Relaxed structures from a DFT study of the reaction Si-Si + NH3 → Si-NH2 + H-Si of one molecule with one Si-Si bond in hydrogenated amorphous silicon carbide (SiC:H) with 42% H (modelled as Si40C44H60)

They can include metastable forms, forms that only their symmetry keeps from distorting, and reference structures, such as a clean host or a free molecule. Many lattices were held, and may come from another functional. Learned potentials proposed many of the starting structures, and made any amorphous part.

A cell of the film with the gas or its products, at a minimum along the reaction's path (44 C, 63 H, 1 N and 40 Si atoms), relaxed in r2SCAN+rVV10:
148
Lattice="11.3069 0.6532 0.2007 0.643 11.8084 0.0345 0.1989 0.0314 11.1319" pbc="T T T"
C 2.109 9.985 0.076
C 3.99 2.773 0.443
Si 8.936 5.18 0.394
H 11.116 6.103 0.575
H 2.986 10.36 0.618
C 10.31 12.103 0.594
H 3.597 1.777 0.656
H 1.596 6.038 0.654
Si 9.09 2.069 0.844
C 7.167 2.2 0.818
Si 1.441 8.45 0.92
Si 5.677 5.366 0.994
H 5.385 6.836 0.993
C 10.843 9.192 1.107
Si 6.557 0.508 1.277
C 10.323 6.016 1.328
H 1.548 4.296 1.416
C 7.433 5.055 1.662
H 5.555 10.21 1.699
H 5.211 0.64 1.858
Si 3.95 3.971 1.861
C 8.194 8.17 1.916
Si 10.07 10.861 2.045
H 10.715 5.363 2.114
Si 10.074 7.746 2.094
H 3.001 0.969 2.241
Si 7.498 3.277 2.335
C 2.179 4.426 2.298
C 9.296 2.747 2.572
C 2.145 8.399 2.646
C 8.22 11.344 2.579
H 10.083 3.496 2.662
H 2.063 5.437 2.689
Si 7.557 6.572 2.732
H 2.761 7.51 2.84
H 5.023 8.992 2.813
H 2.777 9.279 2.815
C 5.622 9.903 2.754
H 1.823 3.724 3.061
Si 7.498 9.66 3.057
C 3.431 1.015 3.246
H 0.447 6.135 3.335
H 9.397 2.022 3.381
Si 4.608 2.527 3.495
H 5.323 5.802 3.533
C 6.523 2.421 3.635
H 8.669 6.344 3.702
H 5.398 7.549 3.676
C 5.991 6.642 3.768
C 10.999 7.535 3.83
Si 0.728 8.468 3.845
C 10.907 10.607 3.802
H 2.583 1.215 3.925
Si 4.836 11.214 3.89
H 11.52 11.495 4.048
Si 7.089 0.672 4.104
H 8.051 4.828 4.603
H 3.792 10.484 4.675
H 3.274 5.514 4.81
H 0.915 4.166 4.992
C 8.036 9.579 4.959
C 6.139 11.856 5.033
H 9.287 1.244 5.208
H 1.31 8.614 5.208
C 4.495 3.123 5.254
Si 6.391 3.28 5.29
Si 9.648 10.615 5.266
C 8.459 0.552 5.397
C 7.455 4.779 5.53
Si 6.591 6.428 5.511
H 1.454 2.672 5.72
Si 10.391 7.105 5.656
Si 3.238 4.372 5.777
C 1.457 3.762 5.859
Si 8.277 7.961 5.886
Si 4.878 1.454 6.11
Si 6.716 10.446 6.086
H 9.458 3.264 6.167
H 2.589 0.719 6.315
H 5.629 9.443 6.346
H 11.473 7.822 6.378
H 5.472 6.51 6.487
C 6.535 2.072 6.678
Si 8.801 4.452 6.791
C 10.213 10.257 7.048
Si 7.785 0.783 7.149
C 3.374 0.914 7.059
H 3.602 4.973 7.082
C 10.154 5.74 7.104
H 10.922 9.427 7.051
H 0.783 11.638 7.069
H 11.085 2.432 7.323
Si 0.404 4.093 7.401
H 2.151 8.006 7.415
H 2.99 1.683 7.739
C 7.424 11.083 7.737
H 4.139 11.797 7.653
C 8.332 8.075 7.76
H 5.457 4.223 7.854
Si 6.419 3.118 8.102
Si 11.078 11.56 8.082
C 11.09 3.08 8.203
H 3.629 7.533 8.241
H 7.356 7.844 8.201
Si 8.745 9.787 8.185
H 11.426 8.355 8.288
C 8.059 3.942 8.427
H 6.517 6.197 8.383
C 2.59 7.84 8.412
H 3.101 10.606 8.514
Si 9.632 6.93 8.598
C 9.01 0.923 8.729
H 0.542 1.993 8.671
H 2.463 4.235 8.755
C 1.492 4.741 8.843
H 5.167 9.039 9.048
H 4.62 2.106 9.084
Si 9.451 2.838 9.098
C 11.165 7.811 9.207
C 5.687 1.936 9.293
Si 1.577 6.556 9.324
Si 2.508 9.533 9.335
H 5.122 11.36 9.34
Si 6.499 11.896 9.256
Si 7.291 5.402 9.364
C 11.903 10.684 9.484
H 1.01 4.295 9.732
H 5.012 4.818 9.928
N 4.568 9.012 9.875
C 9.131 9.704 10.027
C 8.618 6.454 10.184
H 0.862 0.697 10.324
H 4.647 8.072 10.266
Si 10.868 9.302 10.276
C 5.971 4.671 10.446
Si 9.186 11.57 10.359
H 4.983 9.65 10.553
H 3.614 3.195 10.72
Si 0.911 11.176 10.696
H 6.757 8.445 10.807
C 7.358 11.505 10.837
Si 5.938 2.817 10.878
C 9.801 3.492 10.855
H 10.897 3.599 10.928
Si 8.204 8.252 11.032
H 7.186 10.446 11.028
C 2.114 6.874 11.124
H 3.218 6.822 11.158

A cell of the film after the reaction (44 C, 63 H, 1 N and 40 Si atoms), relaxed in r2SCAN+rVV10:
148
Lattice="11.3069 0.6532 0.2007 0.643 11.8084 0.0345 0.1989 0.0314 11.1319" pbc="T T T"
C 3.887 2.829 0.326
Si 9.025 5.333 0.323
H 3.585 1.772 0.358
H 11.233 6.256 0.535
H 3.079 10.444 0.466
C 10.341 12.258 0.529
H 1.621 6.141 0.704
Si 9.087 2.223 0.778
C 7.152 2.342 0.751
N 5.163 7.048 0.813
Si 5.858 5.49 0.931
Si 1.48 8.572 0.867
C 10.885 9.36 1.034
H 0.81 3.463 1.129
Si 6.563 0.641 1.211
C 10.403 6.18 1.242
C 7.577 5.203 1.586
H 5.088 7.713 1.57
H 5.537 10.3 1.676
H 5.207 0.743 1.774
Si 3.15 3.633 1.843
H 3.026 5.109 1.78
C 8.242 8.316 1.839
H 1.264 1.94 1.889
H 5.081 4.712 1.92
C 1.367 3.025 1.964
Si 10.129 7.901 2.008
Si 10.09 11.017 1.979
H 10.757 5.54 2.056
H 3.074 0.887 2.183
Si 7.478 3.411 2.27
C 9.255 2.853 2.529
C 8.23 11.49 2.517
C 2.177 8.568 2.595
H 10.019 3.618 2.658
Si 7.638 6.712 2.667
C 5.662 9.997 2.726
H 2.775 7.667 2.793
H 5.068 9.091 2.837
H 2.817 9.445 2.75
H 0.88 3.346 2.891
Si 7.54 9.793 2.995
C 3.416 0.982 3.217
H 0.543 6.31 3.247
H 9.379 2.088 3.296
Si 4.455 2.603 3.45
C 6.416 2.579 3.534
H 5.364 5.959 3.456
H 5.488 7.697 3.644
H 8.731 6.505 3.663
C 6.058 6.773 3.697
C 11.063 7.681 3.749
C 10.926 10.769 3.734
H 2.508 1.166 3.817
Si 0.757 8.635 3.785
Si 4.868 11.255 3.897
Si 7.06 0.825 4.033
H 11.539 11.659 3.974
H 8.044 4.916 4.526
H 3.229 5.551 4.577
H 3.877 10.479 4.708
H 0.873 4.281 4.92
C 8.076 9.714 4.891
C 6.156 11.969 5
H 9.275 1.414 5.139
C 4.443 3.215 5.214
Si 6.338 3.409 5.22
H 1.326 8.786 5.154
Si 9.66 10.781 5.189
C 8.448 0.718 5.321
Si 6.64 6.557 5.443
C 7.454 4.884 5.459
H 1.442 2.795 5.641
Si 3.203 4.506 5.649
Si 10.442 7.237 5.577
C 1.434 3.885 5.778
Si 8.331 8.094 5.814
Si 6.755 10.563 6.041
Si 4.863 1.561 6.073
H 9.475 3.391 6.115
H 2.596 0.753 6.298
H 11.532 7.934 6.31
H 5.689 9.546 6.3
H 5.518 6.665 6.411
C 6.512 2.209 6.624
Si 8.804 4.576 6.726
H 3.572 5.226 6.894
C 3.373 1.001 7.034
C 10.168 5.871 7.037
H 10.957 9.594 6.962
C 10.238 10.417 6.966
H 0.795 11.806 6.985
Si 7.779 0.931 7.083
H 11.101 2.578 7.26
Si 0.417 4.227 7.337
H 2.676 8.035 7.477
H 2.967 1.787 7.681
C 8.377 8.217 7.686
C 7.456 11.218 7.68
H 4.172 11.912 7.667
H 5.433 4.343 7.837
Si 11.078 11.737 7.989
Si 6.402 3.237 8.067
C 11.102 3.219 8.144
H 7.399 7.987 8.122
Si 8.78 9.931 8.112
H 11.527 8.482 8.201
C 8.057 4.067 8.366
H 6.526 6.332 8.353
Si 9.673 7.077 8.522
H 3.247 10.634 8.483
H 0.551 2.129 8.614
H 2.518 4.385 8.635
C 2.776 7.95 8.571
C 9.024 1.072 8.659
C 1.538 4.868 8.768
H 3.832 7.709 8.765
H 4.607 2.2 9.006
Si 9.461 2.98 9.034
C 11.233 7.959 9.125
Si 2.401 9.691 9.238
Si 6.509 11.982 9.214
C 5.667 2.034 9.253
Si 7.313 5.522 9.313
Si 1.622 6.665 9.332
H 5.177 11.332 9.337
C 11.914 10.866 9.398
H 1.095 4.378 9.655
C 9.186 9.853 9.946
H 5.018 5.023 9.962
C 8.656 6.595 10.111
Si 10.907 9.443 10.204
H 0.927 0.836 10.285
Si 9.215 11.714 10.291
C 5.991 4.781 10.414
H 3.565 3.261 10.571
H 6.82 8.7 10.605
Si 0.951 11.325 10.648
Si 5.882 2.944 10.843
C 9.832 3.629 10.786
H 10.931 3.689 10.843
C 7.407 11.633 10.78
Si 8.239 8.409 10.938
H 7.227 10.577 10.98
C 2.108 6.962 11.136
H 5.421 7.562 11.056
C 2.369 10.114 11.105
H 3.208 6.937 11.157

A cell of the film with the gas or its products, at a minimum along the reaction's path (44 C, 63 H, 1 N and 40 Si atoms), relaxed in r2SCAN+rVV10:
148
Lattice="11.3069 0.6532 0.2007 0.643 11.8084 0.0345 0.1989 0.0314 11.1319" pbc="T T T"
Si 9.01 5.275 0.324
C 4.066 2.874 0.376
H 11.194 6.198 0.516
H 3.106 10.419 0.496
C 10.384 12.198 0.53
H 3.665 1.881 0.586
H 1.666 6.135 0.731
Si 9.159 2.163 0.779
C 7.238 2.286 0.752
Si 5.756 5.465 0.911
H 5.484 6.934 0.905
Si 1.513 8.548 0.885
C 10.912 9.299 1.04
Si 6.619 0.595 1.209
C 10.393 6.115 1.26
H 1.612 4.342 1.37
C 7.513 5.141 1.581
H 5.528 10.166 1.671
H 5.268 0.717 1.777
Si 4.03 4.078 1.791
C 8.244 8.267 1.831
Si 10.129 7.847 2.017
Si 10.119 10.961 1.976
H 10.778 5.47 2.056
H 3.095 1.098 2.165
C 2.248 4.477 2.249
Si 7.576 3.371 2.263
C 9.373 2.837 2.504
C 8.277 11.433 2.512
H 10.164 3.585 2.588
Si 7.635 6.656 2.648
C 2.201 8.549 2.612
H 2.105 5.474 2.663
C 5.666 9.975 2.746
H 2.843 7.682 2.812
H 2.812 9.444 2.78
H 1.922 3.749 3.001
H 5.086 9.074 2.958
Si 7.548 9.751 2.995
C 3.52 1.144 3.17
H 0.528 6.266 3.241
H 9.47 2.117 3.318
Si 4.7 2.641 3.427
H 5.453 5.811 3.471
C 6.607 2.514 3.566
H 8.765 6.439 3.603
C 6.092 6.677 3.697
H 5.45 7.553 3.658
C 10.951 10.724 3.719
H 2.67 1.344 3.847
C 11.065 7.644 3.752
Si 0.76 8.594 3.772
Si 4.909 11.342 3.825
Si 7.162 0.766 4.037
H 11.569 11.608 3.962
H 8.205 4.864 4.515
H 3.816 10.712 4.618
H 3.32 5.532 4.657
C 8.11 9.668 4.893
H 0.994 4.205 4.953
C 6.218 11.956 4.972
H 9.364 1.336 5.14
C 4.593 3.219 5.195
Si 6.496 3.366 5.224
H 1.267 8.767 5.157
Si 9.711 10.712 5.195
C 8.532 0.649 5.332
H 3.141 7.43 5.333
N 3.834 8.176 5.349
C 7.605 4.835 5.44
Si 6.727 6.472 5.423
H 3.338 9.05 5.499
Si 10.486 7.195 5.588
H 1.557 2.736 5.71
Si 3.321 4.455 5.69
C 1.551 3.828 5.823
Si 8.369 8.048 5.818
Si 6.797 10.544 6.025
Si 4.964 1.551 6.051
H 9.596 3.335 6.14
H 4.408 8.013 6.173
H 2.683 0.775 6.278
H 11.59 7.895 6.3
H 5.72 9.562 6.323
H 5.648 6.471 6.441
C 6.618 2.167 6.618
Si 8.916 4.526 6.733
C 3.464 1.011 7.014
H 3.684 5.148 6.953
H 11.002 9.524 6.988
C 10.291 10.353 6.975
H 0.854 11.743 6.994
Si 7.859 0.879 7.086
C 10.26 5.83 7.052
H 11.212 2.526 7.3
Si 0.509 4.189 7.365
H 2.709 8.002 7.526
H 4.25 11.918 7.644
H 3.068 1.798 7.665
C 8.429 8.163 7.69
C 7.511 11.18 7.669
H 5.528 4.3 7.799
Si 6.494 3.198 8.049
Si 11.131 11.677 7.995
H 7.456 7.931 8.134
Si 8.821 9.88 8.11
C 11.19 3.179 8.176
H 11.593 8.432 8.226
H 6.607 6.286 8.307
C 8.141 4.028 8.361
Si 9.735 7.03 8.534
H 3.275 10.604 8.493
C 2.827 7.918 8.615
C 9.087 1.024 8.663
H 0.63 2.105 8.665
H 2.598 4.353 8.682
C 1.616 4.833 8.806
H 3.887 7.683 8.8
H 4.686 2.185 9.019
Si 9.533 2.935 9.04
C 11.291 7.91 9.149
C 5.75 1.998 9.23
Si 6.563 11.946 9.199
Si 7.376 5.494 9.289
Si 2.444 9.655 9.264
H 5.222 11.314 9.312
Si 1.685 6.63 9.366
C 11.951 10.81 9.412
H 1.165 4.342 9.688
H 5.099 4.915 9.851
C 9.208 9.796 9.95
C 8.701 6.554 10.111
Si 10.935 9.39 10.218
H 0.951 0.794 10.287
Si 9.258 11.663 10.29
C 6.057 4.754 10.369
H 3.694 3.303 10.654
H 6.789 8.562 10.659
Si 0.986 11.281 10.655
Si 6.01 2.901 10.807
C 9.877 3.586 10.795
C 7.445 11.59 10.774
H 10.973 3.69 10.873
Si 8.24 8.351 10.942
H 7.255 10.535 10.974
C 2.402 10.088 11.125
C 2.178 6.941 11.167
H 3.283 6.922 11.185

A cell of the film with the gas or its products, at a minimum along the reaction's path (44 C, 63 H, 1 N and 40 Si atoms), relaxed in r2SCAN+rVV10:
148
Lattice="11.3069 0.6532 0.2007 0.643 11.8084 0.0345 0.1989 0.0314 11.1319" pbc="T T T"
C 4.036 2.899 0.402
Si 8.939 5.351 0.352
H 3.11 10.461 0.447
H 11.14 6.22 0.485
C 10.374 12.276 0.531
H 3.64 1.902 0.603
H 1.627 6.17 0.671
Si 9.122 2.239 0.799
C 7.206 2.358 0.764
H 5.373 6.97 0.908
Si 1.52 8.586 0.857
Si 5.681 5.509 0.957
C 10.927 9.361 1.032
Si 6.612 0.663 1.218
H 1.587 4.296 1.203
C 10.361 6.168 1.256
C 7.433 5.233 1.647
H 5.664 10.407 1.573
H 5.27 0.782 1.8
Si 3.954 4.082 1.834
C 8.29 8.335 1.814
H 10.757 5.518 2.042
Si 10.154 7.911 2.003
Si 10.138 11.036 1.979
H 3.054 0.974 2.118
C 2.131 4.439 2.14
Si 7.511 3.435 2.294
C 9.314 2.911 2.531
H 1.925 5.428 2.543
C 8.297 11.51 2.508
H 10.091 3.67 2.629
C 2.222 8.567 2.582
H 5.15 9.113 2.609
C 5.72 10.042 2.608
Si 7.647 6.772 2.69
H 2.878 9.431 2.735
H 2.81 7.664 2.793
H 1.756 3.701 2.858
Si 7.59 9.815 2.949
C 3.453 1.048 3.133
H 5.219 7.102 3.127
H 0.576 6.346 3.214
H 9.421 2.185 3.338
Si 4.593 2.574 3.422
C 6.518 2.541 3.564
H 8.761 6.48 3.638
C 6.149 7.174 3.702
C 11.102 7.706 3.739
C 10.986 10.802 3.727
H 2.587 1.238 3.792
Si 0.803 8.661 3.774
Si 4.91 11.28 3.789
Si 7.131 0.813 4.035
H 11.609 11.688 3.955
H 6.199 8.204 4.055
H 7.836 5.034 4.532
H 2.846 5.321 4.556
H 3.902 10.51 4.582
H 4.79 5.371 4.815
C 8.153 9.746 4.866
C 6.204 11.943 4.933
H 0.787 3.724 4.952
H 1.364 8.814 5.145
H 9.297 1.465 5.173
C 4.424 3.082 5.197
Si 6.324 3.345 5.234
Si 5.912 6.203 5.247
Si 9.73 10.817 5.188
C 8.499 0.734 5.344
H 7.662 7.14 5.445
C 7.278 4.925 5.478
Si 3.086 4.298 5.607
Si 10.61 7.243 5.592
Si 8.573 8.212 5.827
C 1.381 3.58 5.866
Si 4.875 1.469 6.047
H 1.45 2.495 6.011
H 9.365 3.487 6.025
Si 6.804 10.565 5.999
H 0.504 7.126 6.088
H 5.717 9.581 6.227
H 2.637 0.618 6.259
N 5.178 7.119 6.483
C 6.502 2.164 6.632
Si 8.708 4.654 6.69
H 3.443 5.055 6.833
H 0.158 0.029 6.978
C 3.446 0.755 6.989
C 10.158 5.882 7.015
H 5.625 7.882 6.971
H 11.005 9.613 6.989
C 10.27 10.423 6.978
Si 7.792 0.924 7.095
H 4.532 6.623 7.085
H 10.954 2.605 7.273
Si 0.368 4.181 7.341
H 4.305 11.574 7.425
H 2.742 8.064 7.476
C 8.415 8.232 7.675
C 7.469 11.209 7.669
H 3.054 1.38 7.798
H 5.38 4.321 7.794
Si 6.373 3.237 8.039
H 7.418 7.958 8.03
Si 11.085 11.759 8.008
Si 8.795 9.942 8.129
C 11.006 3.218 8.176
H 11.529 8.492 8.204
C 8.014 4.095 8.343
H 6.516 6.367 8.36
Si 9.683 7.079 8.528
H 3.237 10.65 8.492
H 0.464 2.081 8.602
H 2.476 4.346 8.64
C 2.785 7.967 8.572
C 9.01 1.076 8.679
C 1.512 4.864 8.751
H 3.833 7.748 8.833
H 4.613 2.198 9.069
Si 9.39 3.004 9.056
C 11.241 7.967 9.129
Si 2.4 9.703 9.241
Si 6.524 11.985 9.213
C 5.687 2.037 9.25
Si 7.293 5.556 9.313
Si 1.633 6.669 9.309
H 5.192 11.338 9.34
C 11.914 10.877 9.409
H 1.05 4.408 9.648
H 5.035 4.958 9.895
C 9.185 9.856 9.962
C 8.646 6.611 10.114
Si 10.913 9.449 10.215
H 0.952 0.847 10.272
Si 9.228 11.723 10.302
C 5.995 4.802 10.411
Si 0.974 11.341 10.65
H 3.656 3.333 10.686
H 6.77 8.633 10.709
Si 5.968 2.947 10.823
C 9.782 3.667 10.803
H 10.878 3.797 10.819
C 7.42 11.648 10.788
Si 8.227 8.41 10.952
H 7.238 10.595 10.999
H 3.255 6.933 11.124
C 2.15 6.976 11.111
C 2.39 10.133 11.104

A cell of the film after the reaction (44 C, 63 H, 1 N and 40 Si atoms), relaxed in r2SCAN+rVV10:
148
Lattice="11.3069 0.6532 0.2007 0.643 11.8084 0.0345 0.1989 0.0314 11.1319" pbc="T T T"
C 4.037 2.9 0.404
Si 8.938 5.353 0.352
H 3.111 10.463 0.446
H 11.139 6.221 0.482
C 10.375 12.278 0.532
H 3.642 1.902 0.605
H 1.627 6.173 0.674
Si 9.121 2.241 0.8
C 7.206 2.36 0.765
H 5.372 6.971 0.91
Si 1.52 8.588 0.857
Si 5.681 5.51 0.959
C 10.929 9.363 1.032
Si 6.613 0.665 1.22
H 1.589 4.296 1.202
C 10.362 6.17 1.254
C 7.433 5.235 1.649
H 5.668 10.411 1.573
H 5.271 0.783 1.801
Si 3.954 4.082 1.837
C 8.293 8.336 1.814
H 10.759 5.519 2.039
Si 10.156 7.912 2.003
Si 10.139 11.038 1.98
H 3.054 0.97 2.118
C 2.131 4.438 2.14
Si 7.511 3.436 2.296
C 9.314 2.912 2.532
H 1.923 5.425 2.546
C 8.298 11.512 2.509
H 10.091 3.672 2.631
C 2.223 8.571 2.583
H 5.152 9.115 2.606
C 5.722 10.043 2.607
Si 7.65 6.774 2.691
H 2.879 9.435 2.735
H 2.812 7.668 2.793
H 1.755 3.697 2.856
Si 7.592 9.816 2.949
C 3.453 1.045 3.134
H 5.227 7.131 3.123
H 0.58 6.348 3.213
H 9.422 2.186 3.338
Si 4.593 2.571 3.424
C 6.518 2.541 3.565
H 8.764 6.478 3.638
C 6.154 7.185 3.704
C 11.105 7.707 3.738
C 10.987 10.804 3.728
H 2.587 1.236 3.793
Si 0.804 8.662 3.775
Si 4.912 11.278 3.789
Si 7.133 0.813 4.036
H 11.61 11.69 3.957
H 6.219 8.21 4.068
H 7.833 5.032 4.532
H 2.846 5.316 4.56
H 3.904 10.507 4.582
H 4.798 5.352 4.76
C 8.155 9.746 4.867
C 6.206 11.941 4.934
H 0.785 3.712 4.956
H 1.364 8.814 5.146
H 9.298 1.466 5.173
C 4.423 3.077 5.199
Si 6.323 3.343 5.235
Si 5.898 6.193 5.23
Si 9.731 10.818 5.19
C 8.5 0.734 5.345
H 7.67 7.137 5.447
C 7.273 4.926 5.477
Si 3.083 4.29 5.608
Si 10.615 7.244 5.592
Si 8.578 8.211 5.827
C 1.38 3.573 5.871
Si 4.876 1.465 6.048
H 1.448 2.489 6.02
H 9.361 3.491 6.024
Si 6.808 10.564 6
H 0.514 7.118 6.087
H 5.719 9.58 6.232
H 2.641 0.606 6.263
N 5.147 7.099 6.462
C 6.503 2.163 6.633
Si 8.704 4.657 6.69
H 3.445 5.046 6.832
H 5.575 7.889 6.921
H 0.157 0.031 6.979
C 3.45 0.747 6.992
C 10.158 5.883 7.016
H 11.006 9.614 6.992
C 10.271 10.424 6.98
Si 7.793 0.925 7.096
H 4.527 6.598 7.085
H 10.95 2.606 7.275
Si 0.366 4.181 7.343
H 4.316 11.568 7.428
H 2.744 8.062 7.478
C 8.415 8.233 7.675
C 7.47 11.21 7.67
H 3.056 1.37 7.801
H 5.377 4.321 7.794
Si 6.372 3.238 8.04
H 7.415 7.958 8.023
Si 11.085 11.761 8.009
Si 8.795 9.943 8.13
C 11.003 3.219 8.178
H 11.53 8.492 8.205
C 8.011 4.097 8.344
H 6.512 6.37 8.358
Si 9.682 7.081 8.528
H 3.236 10.651 8.491
H 0.46 2.082 8.604
H 2.477 4.349 8.639
C 2.786 7.967 8.574
C 9.009 1.077 8.681
C 1.512 4.864 8.752
H 3.833 7.749 8.837
H 4.611 2.198 9.07
Si 9.387 3.006 9.057
C 11.241 7.967 9.131
Si 2.4 9.704 9.241
Si 6.525 11.986 9.214
C 5.685 2.038 9.251
Si 7.29 5.56 9.313
Si 1.633 6.67 9.31
H 5.191 11.344 9.343
C 11.914 10.878 9.411
H 1.052 4.407 9.649
H 5.033 4.959 9.898
C 9.185 9.857 9.964
C 8.644 6.612 10.114
Si 10.914 9.45 10.216
H 0.953 0.849 10.273
Si 9.229 11.724 10.304
C 5.995 4.803 10.412
H 3.656 3.333 10.689
H 6.77 8.635 10.713
Si 0.975 11.343 10.651
Si 5.968 2.948 10.824
C 9.78 3.669 10.804
H 10.876 3.799 10.819
C 7.421 11.649 10.789
Si 8.227 8.412 10.952
H 7.239 10.596 11.001
H 3.255 6.933 11.125
C 2.15 6.977 11.113
C 2.391 10.135 11.104

A cell of the film with the gas or its products, at a minimum along the reaction's path (44 C, 63 H, 1 N and 40 Si atoms), relaxed in r2SCAN+rVV10:
148
Lattice="11.5108 0.0147 0.3365 0.017 11.3964 0.351 0.337 0.3487 11.2962" pbc="T T T"
C 2.85 0.804 0.336
H 0.564 6.647 0.428
H 7.373 1.317 0.457
Si 1.086 1.481 0.506
H 10.196 3.86 0.528
H 1.599 4.901 0.496
H 6.545 8.149 0.594
C 4.432 3.592 0.67
H 8.837 6.272 0.683
C 7.978 0.555 0.998
Si 10.253 8.165 1.048
C 11.106 0.364 1.072
H 3.586 4.075 1.163
H 5.314 10.18 1.17
Si 9.567 1.527 1.307
H 5.144 3.274 1.439
H 6.849 5.405 1.526
C 9.359 6.639 1.577
H 10.121 5.879 1.81
Si 1.619 8.96 1.779
Si 3.522 0.067 1.964
C 1.026 2.549 2.058
H 1.781 3.347 2.095
C 5.215 10.541 2.201
H 1.863 5.748 2.309
Si 6.686 0.195 2.363
H 4.654 6.722 2.354
H 11.56 3.048 2.513
H 6.64 8.479 2.456
C 11.169 8.957 2.524
H 6.161 1.578 2.588
H 7.742 4.309 2.562
C 7.128 5.221 2.573
H 9.614 2.037 2.709
Si 2.266 7.1 2.789
H 8.221 9.029 2.858
Si 10.981 10.739 2.945
Si 8.236 6.682 3.026
C 2.717 9.909 2.99
H 3.733 2.307 3.12
H 6.21 5 3.112
C 4.136 7.236 3.179
C 7.417 8.356 3.217
C 3.32 1.312 3.331
Si 4.384 9.153 3.277
H 9.602 10.935 3.438
Si 1.472 1.509 3.614
H 11.351 5.007 3.89
C 0.604 11.218 4.092
H 3.828 0.934 4.226
C 1.185 7.78 4.264
Si 10.825 8.144 4.29
H 4.066 4.839 4.381
H 1.838 5.127 4.38
C 7.256 11.052 4.439
C 9.336 6.693 4.542
Si 1.766 9.741 4.564
H 8.296 11.35 4.577
H 0.576 3.456 4.696
H 6.641 0.283 4.767
H 8.502 3.761 4.846
Si 4.467 6.23 4.772
Si 6.875 9.248 4.804
H 6.414 4.824 5.035
Si 10.413 5.292 5.019
C 5.027 9.306 5.016
H 9.751 0.488 5.144
C 1.199 2.662 5.118
H 9.964 2.81 5.107
H 2.183 3.138 5.248
Si 1.552 6.265 5.279
C 9.446 3.726 5.407
C 6.226 5.814 5.468
H 4.754 8.343 5.48
Si 10.971 11.094 5.834
H 4.472 0.4 5.874
Si 7.935 6.626 5.898
C 10.547 9.217 5.853
C 3.153 6.656 6.149
C 7.524 8.368 6.357
Si 4.355 10.324 6.422
H 5.916 5.572 6.498
C 11.443 5.98 6.481
C 2.475 9.864 6.456
H 8.235 11.537 6.587
Si 0.575 2.185 6.841
H 3.376 5.92 6.938
Si 9.03 9.208 6.976
C 11.511 0.405 7.129
Si 11.354 7.844 7.072
Si 2.287 8.095 7.089
Si 9.146 3.831 7.24
C 8.396 5.583 7.479
C 8.441 10.963 7.493
H 5.34 7.212 7.604
H 8.112 2.87 7.726
H 7.389 5.282 7.825
Si 6.338 8.286 7.812
H 1.682 4.701 7.861
C 5.461 9.925 7.928
Si 1.491 10.827 7.918
H 3.764 0.425 7.988
H 6.348 1.119 7.975
Si 11.737 4.995 8.027
C 10.791 3.397 8.082
C 9.961 8.138 8.312
H 4.522 2.858 8.431
C 2.818 0.332 8.539
Si 6.848 11.113 8.48
Si 9.944 11.463 8.485
Si 2.181 2.099 8.633
H 4.831 9.902 8.827
Si 8.828 6.783 8.863
C 2.687 7.873 8.893
C 3.716 3.066 9.15
H 2.6 6.8 9.121
H 3.74 8.12 9.074
H 3.566 4.15 9.193
H 11.399 5.852 9.191
C 7.278 7.72 9.367
Si 10.366 9.498 9.519
C 0.603 10.118 9.472
C 9.91 0.952 9.743
Si 10.677 2.664 9.841
H 6.589 7.006 9.849
C 0.914 2.072 9.985
H 9.298 6.021 10.054
Si 1.634 8.756 10.161
C 7.203 10.744 10.261
H 1.137 5.464 10.395
Si 11.555 0.354 10.483
H 4.756 10.944 10.513
H 5.636 1.788 10.641
H 11.4 7.043 10.62
H 1.926 4.082 10.652
Si 7.651 8.983 10.712
Si 3.32 11.199 10.665
N 1.998 5.089 10.788
H 6.349 11.127 10.819
Si 4.333 2.485 10.867
C 0.423 7.663 11.004
Si 8.754 11.307 11.115
C 9.443 9.486 11.181
H 8.909 3.736 11.294
H 5.258 4.703 11.345
C 9.943 3.382 11.409
C 2.709 9.588 11.388
H 3.632 8.997 11.545
